BaMg2PNO8 (P3)

This crystal was built from BaMg2P2O8 (P-3; itself a constructed crystal) by replacing 50% of the P by N in an ordered pattern.

Method
We optimised the atoms and lattice with plane-wave HSE06 in VASP, keeping the symmetry. For comparison we relaxed it with r2SCAN (VASP) and the machine-learned potential MACE-MPA-0+D3(BJ).

Computing times, on virtual CPUs of a shared Intel Xeon server
Method | k-points | One run
HSE06 (VASP) | 3×3×2 | 5.3 min on 6 CPUs
r2SCAN (VASP) | 6×6×3 | 4.6 min on 1 CPU
rSCAN (VASP) | 6×6×3 | 3.1 min on 2 CPUs
DD-RSH-CAM (VASP) | 3×3×2 | 2.7 min on 6 CPUs
HSE06+BSE (VASP) | 5×5×3 | 14 min on 16 CPUs
MACE-MPA-0+D3(BJ) | n/a | under 1 s on 1 CPU
One run is the wall time to compute the 13-atom cell from scratch, at fixed geometry with those k-points, plus any analysis of its bands, orbitals and charges, which differs between methods. One run of DD-RSH-CAM (VASP) leaves out the run for its permittivity. Semilocal runs correct the energies, forces and stresses of HSE06 (VASP) for a coarse k-mesh, and a single run's time leaves them out. The time of a method with +BSE in its name includes its semilocal bands and screening, but not the run whose gap it borrows.

A machine-learned potential finds that this structure, once disturbed, distorts and gains at least 37 meV per atom. The formation energy's elemental references include orthorhombic P. The HSE06 k-mesh is coarse, which can put its gap about 0.05 eV off.

Structure
The crystal is trigonal (P3). Its primitive cell in extended XYZ format, in Å:
13
Lattice="-2.5724 4.4555 0 -2.5724 -4.4555 0 0 0 8.1345" pbc="T T T"
O -2.572 -1.485 4.626
O -2.572 1.485 3.668
O -1.588 -2.309 6.459
O -3.999 1.731 1.659
O -2.351 -0.221 6.459
O -2.072 0.126 1.659
O -3.778 -1.926 6.459
O -1.646 2.598 1.659
Mg -2.572 -1.485 2.672
Mg -2.572 1.485 5.507
N -2.572 -1.485 5.955
P -2.572 1.485 2.164
Ba 0 0 7.997

Stability
At 0 K, PBEsol in the program VASP finds it unstable, with imaginary vibration at the zone centre (down to 80i cm⁻¹).

Properties
Band gap (eV): HSE06 gives 6.38, r2SCAN gives 5.06
Formation energy (eV/atom): HSE06 gives −2.121, r2SCAN gives −2.204, MACE-MPA-0+D3(BJ) gives −2.192
Volume per atom (Å³): HSE06 gives 14.34, r2SCAN gives 14.30, MACE-MPA-0+D3(BJ) gives 14.73
Harmonic-mean electron mass (m_e): r2SCAN gives 0.534

In HSE06 the gap is direct; the valence edge is mainly O p; the conduction edge is mainly O s and Mg s. The hybrid DD-RSH-CAM in the program VASP disagrees on the band gap, giving 9.19 eV. Excitons were added by the Bethe-Salpeter equation (HSE06+BSE, in VASP), on PBEsol bands moved rigidly to the gap of HSE06. In tests, such excitons' binding energies lay up to 35% above those of published calculations. The ions are held still. In a polar crystal their screening weakens the real binding, at times severalfold if it is well under 1 eV. The equation's k-mesh and limited bands can put its refractive index 5% off, or 10% near the absorption edge. HSE06's gap is often 1 to 3 eV too narrow in a wide-gap crystal, and about 1 eV in a thin film, which puts the excitons too low by as much, and an index up to 15% too high. In HSE06+BSE, the lowest direct exciton's binding energy is 1.15 eV and the mean refractive index at 589 nm is 1.66. The binding energy counts from the smallest direct gap, and that exciton is dark or weak.